Relaxed structures from a DFT study of the reaction SiH3Cl(g) → SiH3* + Cl* (dissociative adsorption) at the two atoms of one dimer (bare Si and bare Si) on otherwise H-covered Si(001)-2×1

They can include metastable forms and reference structures, such as a clean host or a free molecule. Learned potentials proposed many of the starting structures, and made any amorphous part.

A slab (ClH49Si113), relaxed in r2SCAN+rVV10 with the first 64 atoms held:
163
Lattice="15.3748 0 0 0 15.3748 0 0 0 27.5" pbc="T T F"
H 1.922 0.789 6
H 5.766 0.789 6
H 9.609 0.789 6
H 13.453 0.789 6
H 1.922 3.055 6
H 5.766 3.055 6
H 9.609 3.055 6
H 13.453 3.055 6
H 1.922 4.633 6
H 5.766 4.633 6
H 9.609 4.633 6
H 13.453 4.633 6
H 1.922 6.899 6
H 5.766 6.899 6
H 9.609 6.899 6
H 13.453 6.899 6
H 1.922 8.476 6
H 5.766 8.476 6
H 9.609 8.476 6
H 13.453 8.476 6
H 1.922 10.742 6
H 5.766 10.742 6
H 9.609 10.742 6
H 13.453 10.742 6
H 1.922 12.32 6
H 5.766 12.32 6
H 9.609 12.32 6
H 13.453 12.32 6
H 1.922 14.586 6
H 5.766 14.586 6
H 9.609 14.586 6
H 13.453 14.586 6
Si 1.922 1.922 6.968
Si 5.766 1.922 6.968
Si 9.609 1.922 6.968
Si 13.453 1.922 6.968
Si 1.922 5.766 6.968
Si 5.766 5.766 6.968
Si 9.609 5.766 6.968
Si 13.453 5.766 6.968
Si 1.922 9.609 6.968
Si 5.766 9.609 6.968
Si 9.609 9.609 6.968
Si 13.453 9.609 6.968
Si 1.922 13.453 6.968
Si 5.766 13.453 6.968
Si 9.609 13.453 6.968
Si 13.453 13.453 6.968
Si 0 1.922 8.327
Si 3.844 1.922 8.327
Si 7.687 1.922 8.327
Si 11.531 1.922 8.327
Si 0 5.766 8.327
Si 3.844 5.766 8.327
Si 7.687 5.766 8.327
Si 11.531 5.766 8.327
Si 0 9.609 8.327
Si 3.844 9.609 8.327
Si 7.687 9.609 8.327
Si 11.531 9.609 8.327
Si 0 13.453 8.327
Si 3.844 13.453 8.327
Si 7.687 13.453 8.327
Si 11.531 13.453 8.327
Si 3.874 0 9.683
Si 7.652 0 9.685
Si 11.561 0 9.685
Si 15.34 0 9.686
Si 3.882 3.845 9.687
Si 7.652 3.843 9.683
Si 11.569 3.84 9.675
Si 15.347 3.843 9.683
Si 3.878 7.687 9.687
Si 7.65 7.687 9.689
Si 11.553 7.687 9.689
Si 15.342 7.687 9.686
Si 3.882 11.529 9.687
Si 7.652 11.532 9.683
Si 11.57 11.535 9.675
Si 15.347 11.532 9.682
Si 9.616 3.832 10.94
Si 9.616 11.545 10.937
Si 1.921 0 10.96
Si 9.607 0 10.96
Si 1.926 3.845 10.96
Si 1.922 7.687 10.961
Si 9.6 7.687 10.974
Si 1.925 11.532 10.958
Si 5.762 0 11.125
Si 13.449 0 11.128
Si 13.455 3.835 11.117
Si 5.769 3.851 11.138
Si 5.762 7.686 11.138
Si 13.446 7.687 11.122
Si 5.769 11.524 11.137
Si 13.455 11.54 11.117
Si 1.921 1.923 12.276
Si 9.604 1.923 12.271
Si 9.579 5.745 12.272
Si 1.926 5.765 12.279
Si 1.924 9.611 12.275
Si 9.582 9.632 12.266
Si 1.921 13.453 12.275
Si 9.605 13.452 12.271
Si 5.762 1.922 12.527
Si 13.45 1.922 12.531
Si 13.46 5.757 12.512
Si 13.461 9.618 12.511
Si 5.761 13.453 12.526
Si 13.45 13.453 12.531
Si 5.771 5.771 12.553
Si 5.772 9.602 12.55
Si 0.108 1.922 13.768
Si 3.732 1.924 13.771
Si 7.791 1.924 13.765
Si 11.414 1.921 13.768
Si 11.437 5.702 13.756
Si 0.105 5.758 13.762
Si 3.732 5.769 13.784
Si 7.803 5.798 13.805
Si 0.105 9.616 13.761
Si 3.73 9.606 13.778
Si 7.807 9.571 13.797
Si 11.437 9.672 13.753
Si 0.108 13.453 13.768
Si 3.732 13.452 13.77
Si 7.791 13.451 13.764
Si 11.415 13.454 13.768
Si 10.498 7.687 14.51
Si 0.716 0 14.988
Si 3.124 0.001 14.988
Si 8.397 -0.001 14.981
Si 10.805 0 14.986
Si 0.715 3.842 14.991
Si 3.124 3.844 14.998
Si 8.37 3.845 14.997
Si 10.775 3.821 15.006
Si 0.687 7.688 14.973
Si 3.087 7.689 14.989
Si 0.715 11.532 14.989
Si 3.123 11.53 14.992
Si 8.372 11.525 14.989
Si 10.777 11.552 15.005
Si 8.306 7.687 15.145
H 0.179 0 16.381
H 3.657 0 16.383
H 11.341 0 16.379
H 0.172 3.845 16.381
H 3.654 3.837 16.393
H 7.852 3.819 16.396
H 11.335 3.844 16.39
H 0.151 7.689 16.367
H 3.555 7.693 16.403
H 0.175 11.528 16.381
H 3.656 11.533 16.388
H 7.852 11.548 16.39
H 11.332 11.529 16.389
H 7.862 15.372 16.375
H 5.767 9.116 16.482
Cl 5.927 6.488 17.735
Si 6.028 8.544 17.823
H 7.368 8.938 18.304
H 4.982 8.992 18.769

A slab (ClH49Si113), relaxed in r2SCAN+rVV10 with the first 64 atoms held:
163
Lattice="15.3748 0 0 0 15.3748 0 0 0 27.5" pbc="T T F"
H 1.922 0.789 6
H 5.766 0.789 6
H 9.609 0.789 6
H 13.453 0.789 6
H 1.922 3.055 6
H 5.766 3.055 6
H 9.609 3.055 6
H 13.453 3.055 6
H 1.922 4.633 6
H 5.766 4.633 6
H 9.609 4.633 6
H 13.453 4.633 6
H 1.922 6.899 6
H 5.766 6.899 6
H 9.609 6.899 6
H 13.453 6.899 6
H 1.922 8.476 6
H 5.766 8.476 6
H 9.609 8.476 6
H 13.453 8.476 6
H 1.922 10.742 6
H 5.766 10.742 6
H 9.609 10.742 6
H 13.453 10.742 6
H 1.922 12.32 6
H 5.766 12.32 6
H 9.609 12.32 6
H 13.453 12.32 6
H 1.922 14.586 6
H 5.766 14.586 6
H 9.609 14.586 6
H 13.453 14.586 6
Si 1.922 1.922 6.968
Si 5.766 1.922 6.968
Si 9.609 1.922 6.968
Si 13.453 1.922 6.968
Si 1.922 5.766 6.968
Si 5.766 5.766 6.968
Si 9.609 5.766 6.968
Si 13.453 5.766 6.968
Si 1.922 9.609 6.968
Si 5.766 9.609 6.968
Si 9.609 9.609 6.968
Si 13.453 9.609 6.968
Si 1.922 13.453 6.968
Si 5.766 13.453 6.968
Si 9.609 13.453 6.968
Si 13.453 13.453 6.968
Si 0 1.922 8.327
Si 3.844 1.922 8.327
Si 7.687 1.922 8.327
Si 11.531 1.922 8.327
Si 0 5.766 8.327
Si 3.844 5.766 8.327
Si 7.687 5.766 8.327
Si 11.531 5.766 8.327
Si 0 9.609 8.327
Si 3.844 9.609 8.327
Si 7.687 9.609 8.327
Si 11.531 9.609 8.327
Si 0 13.453 8.327
Si 3.844 13.453 8.327
Si 7.687 13.453 8.327
Si 11.531 13.453 8.327
Si 3.875 0 9.684
Si 7.654 0 9.684
Si 11.561 0 9.686
Si 15.338 0 9.687
Si 3.881 3.843 9.683
Si 7.658 3.843 9.683
Si 11.566 3.843 9.682
Si 15.34 3.845 9.687
Si 3.88 7.687 9.681
Si 7.652 7.687 9.683
Si 11.557 7.687 9.684
Si 15.341 7.687 9.685
Si 3.882 11.531 9.683
Si 7.658 11.532 9.683
Si 11.566 11.532 9.682
Si 15.34 11.53 9.687
Si 1.92 0 10.959
Si 9.608 0 10.962
Si 1.924 3.84 10.954
Si 9.615 3.841 10.955
Si 1.924 7.687 10.952
Si 9.605 7.687 10.962
Si 1.925 11.535 10.953
Si 9.615 11.534 10.955
Si 5.763 0 11.123
Si 13.448 0 11.132
Si 5.771 3.845 11.125
Si 13.45 3.846 11.133
Si 5.764 7.687 11.126
Si 13.447 7.687 11.123
Si 5.771 11.53 11.125
Si 13.45 11.529 11.132
Si 1.92 1.922 12.276
Si 9.604 1.923 12.275
Si 1.933 5.764 12.265
Si 9.573 5.763 12.274
Si 1.934 9.611 12.265
Si 9.573 9.612 12.274
Si 1.92 13.452 12.275
Si 9.605 13.451 12.275
Si 5.766 1.922 12.522
Si 13.446 1.924 12.536
Si 5.789 5.764 12.525
Si 13.442 5.776 12.535
Si 5.789 9.611 12.525
Si 13.443 9.599 12.534
Si 5.766 13.453 12.522
Si 13.446 13.45 12.536
Si 0.107 1.923 13.77
Si 3.736 1.921 13.765
Si 7.791 1.929 13.768
Si 11.412 1.926 13.776
Si 0.117 5.759 13.755
Si 3.754 5.757 13.751
Si 7.796 5.84 13.795
Si 11.399 5.751 13.776
Si 7.796 9.534 13.795
Si 0.117 9.616 13.755
Si 3.754 9.617 13.751
Si 11.399 9.623 13.775
Si 7.791 13.445 13.768
Si 11.412 13.448 13.776
Si 0.107 13.452 13.77
Si 3.736 13.454 13.765
Si 10.46 7.688 14.745
Si 0.787 7.688 14.929
Si 0.719 0 14.989
Si 3.128 0 14.986
Si 8.393 0 14.983
Si 10.801 0 14.991
Si 0.726 3.845 14.986
Si 3.135 3.846 14.983
Si 10.77 3.84 14.998
Si 8.361 3.872 14.975
Si 3.182 7.687 14.967
Si 0.726 11.53 14.986
Si 3.134 11.529 14.983
Si 8.361 11.502 14.975
Si 10.77 11.534 14.997
Si 8.155 7.687 15.26
H 13.565 6.425 16.049
H 13.558 8.924 16.005
H 0.185 0 16.383
H 3.662 0 16.38
H 7.859 -0.001 16.377
H 11.335 0 16.386
H 7.844 3.846 16.376
H 0.186 3.861 16.38
H 3.666 3.85 16.378
H 11.32 3.859 16.387
H 0.274 7.688 16.354
H 3.682 7.688 16.373
H 0.186 11.513 16.38
H 3.666 11.526 16.378
H 7.844 11.528 16.376
H 11.32 11.516 16.387
Si 13.373 7.687 16.782
Cl 11.26 7.691 17.108
H 13.94 7.714 18.142
